Relaxed structures: amorphous Ti61Hf31Pb8 oxide

A learned potential made each cell by melting and quenching, and DFT then relaxed it at 0 K.

A cell of the glass, with its volume free (Hf11O67Pb3Ti21), relaxed in r2SCAN+rVV10:
102
Lattice="10.6479 0 0 0 10.6479 0 0 0 10.6479" pbc="T T T"
O 1.713 1.326 0.224
Hf 6.765 6.378 0.208
O 5.811 4.502 0.403
Hf 3.93 8.669 0.404
O 1.854 9.078 0.411
O 6.061 1.989 0.558
O 10.643 5.944 0.553
Ti 8.761 9.259 0.692
O 5.523 10.014 0.746
O 10.085 0.148 0.893
Ti 7.262 3.352 1.223
O 8.242 5.106 1.152
Pb 2.347 5.631 1.178
O 5.265 7.266 1.166
O 3.889 2.335 1.355
O 8.624 2.063 1.601
O 7.989 7.684 1.572
Ti 4.924 0.853 1.788
O 3.305 10.596 1.892
O 10.439 8.374 1.981
Hf 9.597 6.544 2.161
Hf 2.043 1.812 2.292
O 3.223 7.937 2.261
O 8.109 10.156 2.381
O 2.121 3.837 2.528
Hf 1.621 9.125 2.638
O 0.84 0.239 3.011
O 6.817 3.445 2.994
Hf 9.535 0.915 3.145
O 0.116 2.54 3.096
Ti 4.72 7.196 3.119
O 4.617 5.446 3.301
O 0.101 5.515 3.404
O 5.371 1.075 3.594
O 6.238 8.011 3.738
Ti 7.877 8.874 3.684
Ti 0.904 4.042 3.899
O 8.967 7.399 4.116
O 2.772 1.822 4.162
O 1.332 8.018 4.337
O 3.145 9.829 4.293
Ti 6.331 2.555 4.465
O 9.48 9.894 4.562
O 8.276 1.736 4.684
O 3.854 7.225 4.836
O 4.88 3.572 4.909
Ti 3.82 0.742 5.073
Ti 4.076 5.153 5.116
O 2.228 4.706 5.191
O 7.165 9.834 5.2
Hf 10.36 8.045 5.49
O 10.492 3.685 5.552
Ti 2.729 8.634 5.698
O 5.43 1.452 6.076
O 7.193 3.536 6.158
Pb 5.826 8.213 6.234
Ti 8.484 10.555 6.244
O 10.162 1.123 6.271
Ti 9.042 2.824 6.342
O 1.193 9.458 6.4
O 4.071 9.891 6.544
O 5.276 5.66 6.557
O 2.66 1.125 6.672
O 0.279 6.527 6.671
O 7.851 6.864 6.876
Hf 1.048 4.653 6.965
O 9.452 9.125 7.016
Ti 0.967 0.675 7.293
O 3.147 7.548 7.263
O 8.028 1.432 7.397
Ti 6.307 2.148 7.476
O 2.994 4.908 7.643
Hf 7.069 5.175 7.613
O 9.068 4.107 7.736
O 1.137 2.684 7.855
O 7.174 9.577 7.877
Ti 3.755 0.256 8.161
Ti 4.039 6.234 8.183
Hf 8.416 8.066 8.425
O 5.821 3.565 8.542
O 5.614 0.885 8.649
O 2.028 10.351 8.7
Pb 1.249 7.497 8.915
O 10.405 0.742 9.009
O 0.789 4.982 8.968
O 5.837 6.265 8.956
O 3.483 1.954 9.168
O 4.476 9.442 9.201
O 8.294 6.098 9.308
Ti 1.783 2.899 9.565
Ti 6.349 10.095 9.589
O 3.369 7.011 9.849
Hf 9.675 4.668 9.922
O 9.788 8.746 9.87
O 8.197 3.114 10.037
O 7.189 8.385 10.069
O 7.935 0.163 10.296
Ti 4.712 3.088 10.326
O 3.057 4.067 10.302
Ti 0.858 10.497 10.275
Ti 9.206 1.625 10.429
O 0.036 2.984 10.488

A cell of the glass, with its volume free (Hf10O65Pb3Ti21), relaxed in r2SCAN+rVV10:
99
Lattice="10.6173 0 0 0 10.6173 0 0 0 10.6173" pbc="T T T"
O 3.494 8.274 0.123
O 10.087 0.533 0.284
Hf 0.128 4.519 0.284
O 6.976 6.327 0.304
O 1.401 2.918 0.985
Ti 9.462 9.006 1.117
O 7.298 1.463 1.309
O 6.501 4.143 1.331
Hf 2.083 9.139 1.257
O 5.776 9.447 1.289
Ti 5.529 2.595 1.5
Hf 3.036 5.441 1.52
O 1.791 0.603 1.59
O 9.333 7.201 1.616
O 9.21 4.026 1.689
O 3.745 3.33 1.772
Hf 7.892 5.605 1.923
O 4.706 6.444 2.126
O 2.054 7.218 2.057
O 0.799 5.153 2.178
Ti 2.425 2.116 2.417
O 8.532 9.95 2.363
Ti 6.754 10.54 2.392
O 0.348 9.032 2.522
O 5.089 1.137 2.601
Ti 4.813 8.324 2.554
O 3.435 9.399 2.722
Hf 0.269 6.999 3.044
O 0.939 2.711 3.441
Ti 10.212 4.008 3.463
O 6.726 5.714 3.531
O 3.164 4.956 3.629
O 6.338 8.863 3.592
O 9.252 5.786 3.656
Pb 10.309 0.132 3.965
Ti 4.82 5.803 4.047
O 3.188 2.125 4.198
O 6.911 0.599 4.264
O 4.275 7.407 4.329
Ti 5.205 1.495 4.482
O 5.491 3.355 4.47
O 8.922 3.512 4.606
Ti 2.381 3.699 4.875
O 0.774 4.853 4.852
O 0.241 7.65 4.949
Hf 7.843 5.344 5.222
O 4.39 10.533 5.204
Ti 7.059 9.079 5.281
O 8.966 9.516 5.39
O 7.79 7.387 5.598
O 1.365 10.557 5.807
O 5.746 5.695 5.862
Pb 2.377 8.344 6.061
Pb 8.222 1.699 6.338
O 1.169 2.765 6.25
O 3.384 4.229 6.255
Ti 9.623 7.94 6.308
O 5.504 8.429 6.315
O 5.717 1.717 6.414
Hf 5.375 3.713 6.549
O 7.388 3.925 6.676
Ti 0.203 4.472 6.679
O 9.367 5.84 6.679
O 6.871 10.226 6.876
Ti 4.925 10.448 6.885
Ti 1.675 1.17 7.017
O 3.483 1.18 7.397
Ti 5.572 6.985 7.477
O 0.351 8.503 7.487
O 9.634 3.474 7.651
O 1.326 5.214 7.77
O 3.967 6.419 7.893
O 8.552 8.652 7.899
O 3.602 9.306 7.891
O 4.708 3.552 8.437
Ti 8.474 4.746 8.368
O 6.715 5.725 8.393
O 0.724 0.628 8.544
Ti 7.201 9.629 8.723
O 8.398 0.638 8.797
Hf 3.042 4.779 8.765
O 5.491 0.19 8.928
Hf 10.116 9.647 8.944
O 5.885 8.304 8.962
Ti 3.973 1.736 9.191
O 2.401 2.733 9.243
Ti 4.29 9.359 9.543
O 7.589 3.565 9.574
O 9.514 5.483 9.639
O 10.285 2.779 9.981
O 3.087 0.309 10.089
Ti 6.144 4.965 10.163
O 8.393 9.212 10.277
Ti 1.078 1.491 10.449
Hf 8.516 1.861 10.36
O 4.339 5.211 10.424
O 1.89 5.346 10.39
O 5.224 2.235 10.459
O 0.453 8.835 10.511

A cell of the glass, with its volume free (Hf11O66Pb2Ti21), relaxed in r2SCAN+rVV10:
100
Lattice="10.6895 0 0 0 10.6895 0 0 0 10.6895" pbc="T T T"
O 3.329 7.983 0.072
Hf 0.732 10.459 0.112
Ti 1.17 2.855 0.314
O 6 4.801 0.366
Hf 2.257 6.204 0.354
Hf 5.118 8.937 0.541
Ti 8.203 0.075 0.599
O 9.649 9.554 0.592
Ti 4.346 4.127 1.071
O 1.63 1.025 1.412
O 8.582 6.612 1.408
O 6.769 9.96 1.375
O 2.605 3.244 1.462
O 5.99 7.359 1.501
O 3.723 5.644 1.706
O 0.046 2.971 1.845
Hf 10.313 7.831 1.815
O 1.197 9.256 1.751
Pb 8.347 3.207 1.867
O 1.13 6.321 2.096
O 8.522 0.794 2.222
O 3.975 9.614 2.185
O 5.302 3.132 2.376
Ti 2.371 10.448 2.687
Ti 1.471 2.596 3.03
O 8.707 8.627 3.015
Hf 7.283 7.044 3.166
Ti 7.263 10.377 3.309
O 3.2 1.463 3.534
O 7.597 4.984 3.606
O 5.967 0.824 3.705
O 6.245 8.845 3.681
O 1.435 4.156 3.844
Hf 4.261 8.299 3.782
Ti 4.845 2.304 3.856
Ti 1.411 6.039 3.913
O 0.116 7.544 3.915
O 0.682 1.111 3.99
O 5.415 6.579 4.033
O 2.382 9.408 4.151
O 3.02 6.688 4.334
O 8.736 2.691 4.561
O 4.129 3.84 4.774
O 8.502 10.469 4.8
Hf 9.475 8.63 4.972
Ti 7.671 4.071 5.14
O 8.058 7.207 5.116
Hf 9.896 1.266 5.345
Ti 4.698 5.425 5.28
O 6.239 2.642 5.48
O 4.42 9.109 5.583
O 0.859 5.775 5.741
O 6.387 5.293 6.054
O 0.004 10.027 6.101
Pb 2.312 10.576 6.055
O 0.335 2.734 6.187
O 8.897 4.866 6.383
Ti 0.028 4.341 6.819
O 3.914 6.273 6.789
Ti 4.518 8.036 6.975
O 9.148 8.293 7.027
Hf 7.765 6.595 7.138
O 2.297 8.278 7.09
Ti 5.922 2.072 7.16
Ti 1.886 6.398 7.227
O 6.366 8.115 7.243
O 6.348 0.284 7.285
O 9.441 0.999 7.516
O 2.11 4.416 7.546
O 4.106 1.479 7.848
O 5.076 3.711 7.882
Ti 9.789 9.763 7.876
O 0.139 6.039 7.954
O 7.373 2.76 8.15
O 4.247 9.089 8.42
O 10.069 3.663 8.542
Ti 6.499 9.661 8.542
Ti 3.328 3.631 8.623
O 6.505 5.639 8.667
Ti 9.112 2.153 8.943
O 0.62 9.485 8.899
O 2.258 6.812 9.013
Ti 2.53 8.67 9.043
O 8.247 9.959 9.034
O 8.554 6.876 9.079
Ti 6.387 3.987 9.346
Ti 4.007 1.097 9.592
O 2.376 2.295 9.57
Hf 9.989 5.591 9.693
O 6.309 8.16 9.818
O 5.486 10.604 9.934
O 3.495 4.79 10.015
O 2.707 10.36 10.036
O 10.546 1.482 10.148
O 4.892 2.617 10.187
O 8.28 4.51 10.211
O 7.992 1.708 10.418
O 0.927 4.593 10.515
Hf 7.133 6.468 10.598
O 0.28 7.123 10.672

A cell of the glass, with its volume free (Hf11O67Pb3Ti21), relaxed in r2SCAN+rVV10:
102
Lattice="10.7797 0 0 0 10.7797 0 0 0 10.7797" pbc="T T T"
Ti 6.521 4.943 0.151
O 10.752 4.938 0.162
Ti 0.428 9.268 0.173
O 8.003 8.776 0.438
O 6.138 0.065 0.473
O 2.683 6.048 0.465
Ti 8.036 10.612 0.545
O 8.048 6.116 0.623
Hf 0.872 1.501 0.655
O 3.995 2.081 0.933
O 10.243 10.719 0.851
O 5.283 5.864 1.034
O 10.25 7.889 0.997
Hf 0.871 6.378 1.238
O 1.863 8.485 1.319
Hf 9.209 4.228 1.475
O 10.677 2.829 1.846
O 6.894 4.086 1.879
O 4.076 10.475 1.955
Hf 8.215 7.584 2.14
O 7.844 0.423 2.298
O 1.942 1.085 2.438
O 9.732 5.882 2.516
Ti 5.976 10.746 2.481
O 6.546 8.822 2.59
Ti 2.605 9.541 2.701
O 3.976 4.014 2.849
Ti 5.443 5.206 2.777
O 5.59 1.761 2.914
Ti 3.407 2.143 3.015
O 1.385 5.764 3.143
O 3.723 8.261 3.2
O 8.831 3.185 3.304
O 6.754 6.547 3.301
Ti 7.023 2.797 3.577
O 9.213 8.142 3.735
O 1.957 3.225 3.76
Hf 0.012 2.656 3.928
Ti 5.447 8.134 4.025
O 0.983 8.27 4.002
O 4.475 6.109 4.093
Ti 2.816 4.973 4.154
O 5.503 10.149 4.232
Hf 10.512 6.684 4.277
O 6.268 4.231 4.394
O 2.525 10.139 4.488
O 3.827 1.653 4.819
Pb 8.789 10.244 4.834
O 10.598 0.992 4.903
O 8.626 5.755 4.934
O 7.271 1.824 5.103
O 10.553 4.129 5.288
Ti 6.87 5.846 5.327
Ti 2.288 8.336 5.302
O 2.309 6.435 5.477
Ti 4.106 10.658 5.506
O 6.491 7.641 5.556
O 4.137 8.675 5.713
O 3.109 4.121 5.816
O 10.423 6.585 6.325
Ti 9.544 4.97 6.545
O 5.527 0.175 6.819
Ti 6.714 1.542 6.798
O 2.939 0.427 6.894
O 7.616 4.964 6.902
O 5.184 5.597 6.934
O 1.584 8.661 6.913
O 9.589 9.012 6.891
Hf 3.344 2.418 6.963
O 5.32 2.946 7.022
Pb 0.669 0.476 7.085
O 8.296 0.54 7.142
Hf 3.049 5.638 7.244
O 1.386 2.602 7.494
Pb 5.352 8.39 7.738
Ti 6.151 4.412 7.937
Hf 0.172 7.707 8.009
O 7.368 2.754 8.149
O 9.776 3.878 8.099
O 1.187 5.735 8.129
Ti 8.784 9.928 8.232
O 3.147 4.013 8.496
O 3.669 6.92 8.66
O 7.502 8.742 8.712
O 9.384 6.685 8.857
Hf 0.899 3.898 9.038
O 3.987 1.526 9.17
Ti 8.815 2.533 9.242
O 6.727 6.004 9.259
O 10.299 9.385 9.258
O 8.398 0.668 9.725
O 10.589 2.159 9.768
O 5.487 3.895 9.772
Ti 8.021 7.231 9.765
O 1.336 7.867 9.755
Ti 3.814 3.014 10.171
O 4.231 8.979 10.2
Ti 3.076 7.513 10.253
O 1.972 3.073 10.586
O 8.211 3.547 10.587
Hf 4.087 0.097 10.708
O 1.969 10.713 10.677

A cell of the glass, with its volume free (Hf10O65Pb3Ti21), relaxed in r2SCAN+rVV10:
99
Lattice="10.5389 0 0 0 10.5389 0 0 0 10.5389" pbc="T T T"
O 7.309 5.016 0.35
Ti 1.903 4.006 0.399
O 0.15 3.719 0.496
O 3.513 5.309 0.51
O 7.618 0.251 0.623
Ti 1.769 0.512 0.64
O 1.251 6.657 0.586
Ti 5.06 7.936 0.714
Ti 9.207 4.795 0.823
Hf 5.581 0.48 0.9
Ti 5.499 4.686 0.851
O 5.831 2.648 1.315
O 3.549 0.444 1.442
O 3.442 7.876 1.35
Ti 0.342 8.079 1.547
O 9.407 6.333 1.782
O 9.191 8.88 1.757
O 1.234 9.69 1.822
O 5.827 6.599 1.888
O 6.033 9.098 1.868
O 8.692 3.568 2.136
Ti 2.629 6.347 2.087
Hf 7.721 7.392 2.235
O 2.108 4.5 2.284
Pb 9.528 1.297 2.448
O 4.968 4.487 2.634
O 1.332 1.766 2.752
O 1.126 7.08 3.039
O 5.446 0.719 3.058
Ti 5.398 2.678 3.12
Hf 3.098 0.613 3.425
O 3.522 2.609 3.58
O 7.412 5.796 3.564
O 3.632 6.509 3.694
Ti 1.698 3.388 3.8
Ti 5.501 5.875 3.827
O 7.674 8.71 3.775
Ti 5.986 9.459 3.817
O 0.059 4.371 3.855
O 3.982 9.324 3.95
O 6.795 2.95 4.102
Hf 8.516 4.149 4.162
O 5.674 7.62 4.634
O 9.236 2.147 4.698
Hf 0.586 6.206 4.889
O 1.745 10.414 4.886
O 10.144 8.199 5.048
Ti 3.842 7.929 5.098
O 2.057 4.823 5.269
O 5.3 4.937 5.337
O 4.053 1.064 5.402
O 6.364 10.277 5.415
O 1.577 2.425 5.546
O 9.242 5.731 5.458
O 2.02 7.634 5.612
Ti 0.882 9.071 5.929
O 7.749 4.065 6.144
Pb 8.117 8.527 6.199
Ti 2.493 0.984 6.37
Ti 9.242 1.812 6.434
Ti 5.644 0.961 6.548
O 4.369 8.472 6.746
O 10.307 0.33 6.803
Ti 6.027 4.419 6.909
O 7.578 1.314 7.087
Hf 1.626 3.947 7.071
O 5.416 2.7 7.193
O 0.456 5.709 7.18
O 10.048 3.291 7.319
Ti 9.027 5.078 7.27
O 2.056 9.943 7.354
O 3.6 4.314 7.646
O 8.118 6.736 7.722
O 0.276 8.291 7.704
O 4.345 0.477 7.789
O 2.245 2.087 7.899
O 5.561 5.95 7.865
O 7.483 4.418 8.418
Hf 3.644 9.121 8.478
Hf 0.299 10.091 8.719
O 2.866 7.225 8.806
Hf 4.075 2.419 8.851
O 8.775 10.039 8.865
Ti 3.857 5.602 9.034
Hf 0.673 6.725 9.084
O 1.822 4.845 9.199
Ti 7.106 6.101 9.165
Pb 7.852 1.984 9.435
O 9.539 5.621 9.505
O 5.636 1.426 9.663
O 4.988 4.013 9.699
O 2.208 10.008 9.763
O 5.356 6.507 10.041
O 4.972 9.381 10.016
O 10.405 8.492 10.157
O 0.122 0.817 10.396
O 2.687 2.412 10.501
O 7.519 7.751 10.526
Ti 8.531 9.28 10.493

A cell of the glass, with its volume free (Hf11O67Pb3Ti21), relaxed in r2SCAN+rVV10:
102
Lattice="10.7423 0 0 0 10.7423 0 0 0 10.7423" pbc="T T T"
O 2.001 2.622 0.229
O 1.647 0.148 0.305
O 5.202 0.441 0.299
Hf 9.894 6.516 0.339
O 5.585 7.23 0.28
Ti 1.986 4.525 0.376
O 2.846 6.331 0.393
O 7.528 8.927 0.44
O 8.024 1.302 0.577
Ti 6.759 5.871 0.665
O 5.207 3.048 0.764
O 3.621 8.84 0.89
Hf 5.593 9.217 1.054
Ti 8.489 10.304 1.237
Ti 6.254 1.641 1.275
O 0.59 5.326 1.256
O 8.374 5.684 1.549
O 10.319 10.032 1.455
Ti 1.837 1.416 1.827
O 2.974 4.492 1.966
O 5.739 5.234 2.06
O 9.532 7.7 2.16
O 6.703 10.582 2.184
O 1.318 7.792 2.274
Ti 4.611 3.446 2.493
O 3.376 2.008 2.607
O 0.489 2.273 2.585
Pb 9.123 3.141 2.596
Ti 2.157 6.165 2.556
O 6.209 8.042 2.824
Hf 2.935 9.017 2.835
O 1.563 10.55 2.938
O 6.072 2.336 2.969
O 3.739 7.063 3.078
O 8.74 10.015 3.202
Hf 10.676 9.084 3.399
Ti 8.889 6.584 3.479
Ti 5.472 6.315 3.621
O 4.501 9.979 3.563
O 9.791 5.028 3.686
Ti 7.033 9.528 3.839
O 4.544 4.609 4.123
O 7.259 5.872 4.211
O 1.782 5.692 4.265
O 10.333 7.332 4.59
O 1.893 8.694 4.562
Pb 0.773 1.362 4.934
O 9.28 2.72 4.911
O 7.908 8.163 4.865
O 6.479 10.638 5.148
O 10.254 9.991 5.299
Hf 4.388 0.121 5.39
O 3.795 2.182 5.501
O 1.23 3.565 5.517
Hf 3.081 4.365 5.462
O 5.422 6.878 5.498
Hf 10.135 4.422 5.612
Hf 1.322 7.216 5.733
Ti 7.284 6.912 6.024
Pb 7.556 1.848 6.275
O 3.136 6.345 6.336
O 2.527 0.319 6.42
O 4.005 9.08 6.525
O 8.672 5.772 6.588
O 0.645 5.611 6.973
O 0.957 8.644 7.098
Ti 10.118 9.834 7.088
O 5.076 0.701 7.21
Ti 4.473 7.393 7.153
O 3.762 3.913 7.282
Ti 3.524 1.976 7.449
O 6.531 4.636 7.437
O 9.284 0.759 7.484
O 9.806 3.644 7.483
O 6.436 7.674 7.558
O 8.825 8.717 7.559
Ti 2.414 9.719 7.755
O 1.713 2.494 8.084
Ti 0.677 4.349 8.3
Hf 8.313 4.793 8.477
Hf 5.148 4.302 8.742
O 3.062 8.218 8.667
O 0.759 10.43 8.661
O 4.532 6.249 8.79
O 7.086 0.11 8.864
O 3.169 0.384 8.86
O 4.757 2.323 8.95
O 7.897 2.787 8.874
Ti 5.25 0.315 9.1
Hf 7.481 8.711 9.073
Ti 8.747 1.277 9.25
O 2.144 4.721 9.318
O 5.385 9.183 9.53
Ti 1.439 1.416 9.588
O 10.17 5.016 9.587
O 8.254 6.778 9.74
O 10.421 1.82 9.838
O 9.211 10.088 9.964
O 6.73 4.707 10.056
Ti 3.826 7.443 10.18
O 0.295 7.956 10.333
Ti 0.227 9.715 10.453
